Relaxed surfaces of LaFeO3 (R-3c)

Miller indices refer to the conventional cell with roughly a = 5.5 Å, c = 13.2 Å. A slab's termination, or an adsorbate's site, needn't be the most stable one. Unless it was free, the lattice is the bulk crystal's, which may come from another functional.

A (10-14) slab (8 Fe, 8 La and 24 O atoms), relaxed in r2SCAN with the first 16 atoms held:
40
Lattice="5.5843 0 0 0 7.8488 0 0 0 26.2899" pbc="T T F"
O 0.384 1.865 11.766
La 2.792 1.865 11.766
Fe 0 3.827 11.766
La 2.792 5.789 11.766
O 5.201 5.789 11.766
Fe 0 7.751 11.766
O 3.996 0.151 12.955
O 1.588 4.075 12.955
O 4.38 3.529 13.334
O 1.204 7.454 13.334
La 0 1.816 14.524
O 2.408 1.816 14.524
Fe 2.792 3.778 14.524
La 0 5.74 14.524
O 3.176 5.74 14.524
Fe 2.792 7.702 14.524
O 4.619 3.791 8.061
O 0.965 7.715 8.061
La 0.073 1.93 9.026
La 5.511 5.854 9.026
O 2.561 1.916 9.064
Fe 3.009 3.835 9.055
O 3.023 5.84 9.064
Fe 2.575 7.759 9.055
O 4.394 0.132 10.088
O 1.19 4.056 10.088
O 3.957 3.652 10.7
O 1.627 7.577 10.7
O 4.419 0.028 15.59
O 1.165 3.952 15.59
O 3.982 3.549 16.202
O 1.602 7.473 16.202
O 0.231 1.765 17.226
Fe 0.217 3.77 17.235
O 5.354 5.689 17.226
Fe 5.367 7.694 17.235
La 2.719 1.751 17.264
La 2.866 5.675 17.264
O 1.827 3.814 18.229
O 3.757 7.738 18.229

A (11-20) slab (8 Fe, 8 La and 24 O atoms), relaxed in r2SCAN with the first 16 atoms held:
40
Lattice="5.5153 0 0 -0.139 7.8475 0 0 0 26.4249" pbc="T T F"
O -0.035 1.962 11.433
Fe 0 0 11.816
La 2.723 1.962 11.816
Fe -0.069 3.924 11.816
La 2.653 5.886 11.816
O -0.104 5.886 12.2
O 3.942 0.27 13.021
O 1.504 3.654 13.021
O 1.185 0.27 13.404
O 4.261 3.654 13.404
O 2.653 5.886 14.225
Fe 2.758 0 14.609
La -0.035 1.962 14.609
Fe 2.688 3.924 14.609
La -0.104 5.886 14.609
O 2.723 1.962 14.992
O 0.946 0.056 8.079
O 4.5 3.867 8.08
O 2.654 5.886 8.798
La -0.104 5.885 8.925
La -0.034 1.962 9.048
Fe 2.886 3.97 9.089
Fe 2.421 7.801 9.089
O 2.722 1.962 9.246
O 1.102 4.126 10.135
O 4.205 7.646 10.134
O 3.814 4.104 10.756
O 1.493 7.667 10.756
O 1.056 4.105 15.669
O 4.251 7.667 15.669
O 3.86 4.126 16.291
O 1.447 7.645 16.29
O -0.034 1.962 17.179
Fe 0.128 3.97 17.336
Fe 5.179 7.801 17.336
La 2.722 1.962 17.377
La 2.653 5.886 17.499
O 5.41 5.886 17.627
O 3.703 0.057 18.345
O 1.743 3.868 18.345

A (01-18) slab (14 Fe, 14 La and 42 O atoms), relaxed in r2SCAN with the first 26 atoms held:
70
Lattice="5.5843 0 0 0 13.6507 0 0 0 26.5193" pbc="T T F"
La 0 0.988 11.674
O 3.176 0.988 11.674
Fe 0 4.4 11.674
La 0 7.813 11.674
O 2.408 7.813 11.674
Fe 0 11.226 11.674
O 4.38 5.843 12.358
O 1.204 12.668 12.358
O 1.588 5.215 12.576
O 3.996 12.04 12.576
La 2.792 3.244 13.26
O 5.201 3.244 13.26
Fe 2.792 6.657 13.26
O 0.384 10.07 13.26
La 2.792 10.07 13.26
Fe 2.792 13.482 13.26
O 1.588 1.274 13.943
O 3.996 8.099 13.943
O 4.38 0.646 14.161
O 1.204 7.471 14.161
Fe 0 2.088 14.845
La 0 5.501 14.845
O 3.176 5.501 14.845
Fe 0 8.913 14.845
La 0 12.326 14.845
O 2.408 12.326 14.845
O 5.059 5.373 7.593
O 0.526 12.198 7.593
La 0.056 3.459 8.591
Fe 5.541 6.757 8.62
La 5.529 10.285 8.591
Fe 0.044 13.583 8.62
O 2.343 3.598 8.688
O 3.242 10.423 8.688
O 4.406 1.304 9.02
O 1.179 8.129 9.02
O 1.545 0.698 9.451
O 4.039 7.524 9.451
Fe 2.802 2.151 9.912
Fe 2.782 8.976 9.913
La 2.819 5.516 10.15
O 0.423 5.578 10.097
La 2.766 12.341 10.15
O 5.161 12.403 10.097
O 4.093 3.55 10.718
O 1.491 10.375 10.718
O 1.245 2.961 11.048
O 4.339 9.786 11.048
O 1.245 3.528 15.472
O 4.339 10.353 15.472
O 4.093 2.939 15.801
O 1.491 9.764 15.801
O 0.423 0.91 16.423
La 2.819 0.972 16.37
O 5.161 7.736 16.423
La 2.766 7.798 16.37
Fe 2.802 4.337 16.607
Fe 2.782 11.163 16.607
O 1.545 5.79 17.068
O 4.039 12.616 17.068
O 4.406 5.184 17.499
O 1.179 12.01 17.499
O 2.342 2.891 17.832
O 3.242 9.716 17.832
La 0.056 3.029 17.929
Fe 0.044 6.557 17.9
La 5.528 9.855 17.929
Fe 5.54 13.382 17.9
O 5.058 1.116 18.926
O 0.525 7.941 18.926
